Relaxed structures: F-43m CdTe(110) on Pnma YScO3(001)

3 cells of CdTe(110) on 2 of YScO3(001), with [1-1-2] along [010]; the film is strained by +1.1% and −1.3% in the plane and +0.3% along its normal. The learned potential PET-MAD placed the film on the substrate, for up to three pairs of terminations. DFT then relaxed up to 6 Å on each side of the interface, with the rest of the substrate held and the rest of the film rigid, and the same atoms of each slab alone.

The strained slab of F-43m CdTe(110) alone (30 Cd and 30 Te atoms), relaxed in r2SCAN+rVV10:
60
Lattice="0 7.8883 0 -11.4296 0 0 0 0 34.56" pbc="T T F"
Te -7.886 2.28 6.669
Te -0.267 4.909 6.669
Te -4.077 7.538 6.669
Cd -10.528 2.52 7.471
Cd -2.909 5.15 7.471
Cd -6.718 7.779 7.471
Cd -3.242 0.782 9.096
Cd -7.051 3.412 9.096
Cd -10.861 6.041 9.096
Te -0.398 0.811 9.223
Te -4.208 3.44 9.223
Te -8.018 6.07 9.223
Cd -10.816 2.147 11.491
Te -7.983 2.166 11.491
Cd -3.196 4.776 11.491
Te -0.364 4.795 11.491
Cd -7.006 7.406 11.491
Te -4.173 7.425 11.491
Cd -3.196 0.832 13.807
Te -0.364 0.851 13.807
Cd -7.006 3.462 13.807
Te -4.173 3.481 13.807
Cd -10.816 6.091 13.807
Te -7.983 6.11 13.807
Cd -10.816 2.147 16.122
Te -7.983 2.166 16.122
Cd -3.196 4.776 16.122
Te -0.364 4.795 16.122
Cd -7.006 7.406 16.122
Te -4.173 7.425 16.122
Cd -3.196 0.832 18.438
Te -0.364 0.851 18.438
Cd -7.006 3.462 18.438
Te -4.173 3.481 18.438
Cd -10.816 6.091 18.438
Te -7.983 6.11 18.438
Cd -10.816 2.147 20.753
Te -7.983 2.166 20.753
Cd -3.196 4.776 20.753
Te -0.364 4.795 20.753
Cd -7.006 7.406 20.753
Te -4.173 7.425 20.753
Cd -3.196 0.832 23.069
Te -0.364 0.851 23.069
Cd -7.006 3.462 23.069
Te -4.173 3.481 23.069
Cd -10.816 6.091 23.069
Te -7.983 6.11 23.069
Te -8.017 2.126 25.337
Te -0.398 4.755 25.337
Te -4.208 7.385 25.337
Cd -10.861 2.097 25.464
Cd -3.241 4.726 25.464
Cd -7.051 7.356 25.464
Cd -2.909 1.206 27.089
Cd -6.719 3.835 27.089
Cd -10.528 6.464 27.089
Te -0.267 0.965 27.891
Te -4.077 3.594 27.891
Te -7.887 6.224 27.891
